Relaxed structures: Fm-3m Pd(111) on I4122 CdAs2(100)

6 cells of Pd(111) on 1 of CdAs2(100), with [1-21] along [001]; the film is strained by −1.5% and −3.3% in the plane and +2.6% along its normal. The learned potential PET-MAD placed the film on the substrate, for up to three pairs of terminations. DFT then relaxed up to 6 Å on each side of the interface, with the rest of the substrate held and the rest of the film rigid, and the same atoms of each slab alone.

The interface (As24Cd12Pd36), relaxed in r2SCAN+rVV10:
72
Lattice="4.7008 0 0 0 7.9968 0 0 0 50.4" pbc="T T F"
Cd 0.081 0.507 7.123
As 1.991 2.208 7.211
As 0.592 3.607 8.649
As 2.851 0.548 8.822
As 4.163 2.097 10.219
Cd 2.3 4.062 10.637
Cd 1.089 0.09 10.901
As 4.107 5.995 11.262
As 0.588 4.482 12.76
As 2.938 7.513 12.76
As 1.763 5.998 14.275
Cd 0 0 14.759
Cd 3.526 3.998 14.759
As 1.763 1.999 15.243
As 2.938 0.484 16.758
As 0.588 3.514 16.758
As 4.113 1.999 18.273
Cd 1.175 0 18.757
Cd 2.35 3.998 18.757
As 4.113 5.998 19.241
As 0.588 4.482 20.756
As 2.938 7.513 20.756
As 1.763 5.998 22.272
Cd 0 0 22.756
Cd 3.526 3.998 22.756
As 1.763 1.999 23.24
As 2.938 0.484 24.755
As 0.588 3.514 24.755
As 4.103 2.009 26.267
Cd 2.415 4.148 26.619
Cd 1.257 0.105 26.909
As 4.106 6.151 27.263
As 0.527 4.354 28.485
As 2.893 7.533 28.991
Cd 4.403 1.964 29.582
As 1.864 5.53 30.098
Pd 3.299 7.931 31.489
Pd 0.967 1.256 31.811
Pd 0.952 3.888 31.775
Pd 3.285 2.58 31.913
Pd 3.348 5.231 31.884
Pd 0.903 6.637 31.892
Pd 2.466 1.215 34.115
Pd 0.138 2.577 34.15
Pd 2.469 6.578 34.131
Pd 0.08 7.915 34.075
Pd 2.462 3.901 34.182
Pd 0.116 5.233 34.152
Pd 3.98 1.229 36.427
Pd 1.643 2.56 36.44
Pd 4.002 3.9 36.444
Pd 1.64 5.238 36.442
Pd 3.982 6.572 36.419
Pd 1.624 7.9 36.407
Pd 0.8 1.232 38.718
Pd 3.15 2.565 38.718
Pd 0.8 3.898 38.718
Pd 3.15 5.231 38.718
Pd 0.8 6.563 38.718
Pd 3.15 7.896 38.718
Pd 2.36 1.228 41.002
Pd 0.01 2.561 41.002
Pd 2.36 3.894 41.002
Pd 0.01 5.227 41.002
Pd 2.36 6.56 41.002
Pd 0.01 7.892 41.002
Pd 3.922 1.231 43.314
Pd 1.571 2.564 43.314
Pd 3.922 3.896 43.314
Pd 1.571 5.229 43.314
Pd 3.922 6.562 43.314
Pd 1.571 7.895 43.314

The strained slab of Fm-3m Pd(111) alone (Pd36), relaxed in r2SCAN+rVV10:
36
Lattice="4.7008 0 0 0 7.9968 0 0 0 25.6" pbc="T T F"
Pd 0.922 1.213 7.066
Pd 3.272 2.544 7.067
Pd 0.922 3.877 7.07
Pd 3.273 5.21 7.068
Pd 0.923 6.543 7.067
Pd 3.274 7.876 7.066
Pd 2.452 1.211 9.377
Pd 0.102 2.543 9.379
Pd 2.452 3.876 9.382
Pd 0.102 5.21 9.38
Pd 2.453 6.542 9.379
Pd 0.101 7.875 9.377
Pd 3.987 1.214 11.659
Pd 1.637 2.546 11.66
Pd 3.987 3.88 11.661
Pd 1.637 5.212 11.661
Pd 3.989 6.546 11.66
Pd 1.637 7.877 11.657
Pd 0.831 1.215 13.939
Pd 3.182 2.548 13.939
Pd 0.831 3.881 13.939
Pd 3.182 5.213 13.939
Pd 0.831 6.546 13.939
Pd 3.182 7.879 13.939
Pd 2.392 1.211 16.223
Pd 0.041 2.544 16.223
Pd 2.392 3.877 16.223
Pd 0.041 5.21 16.223
Pd 2.392 6.543 16.223
Pd 0.041 7.875 16.223
Pd 3.953 1.214 18.535
Pd 1.603 2.547 18.535
Pd 3.953 3.879 18.535
Pd 1.603 5.212 18.535
Pd 3.953 6.545 18.535
Pd 1.603 7.878 18.535
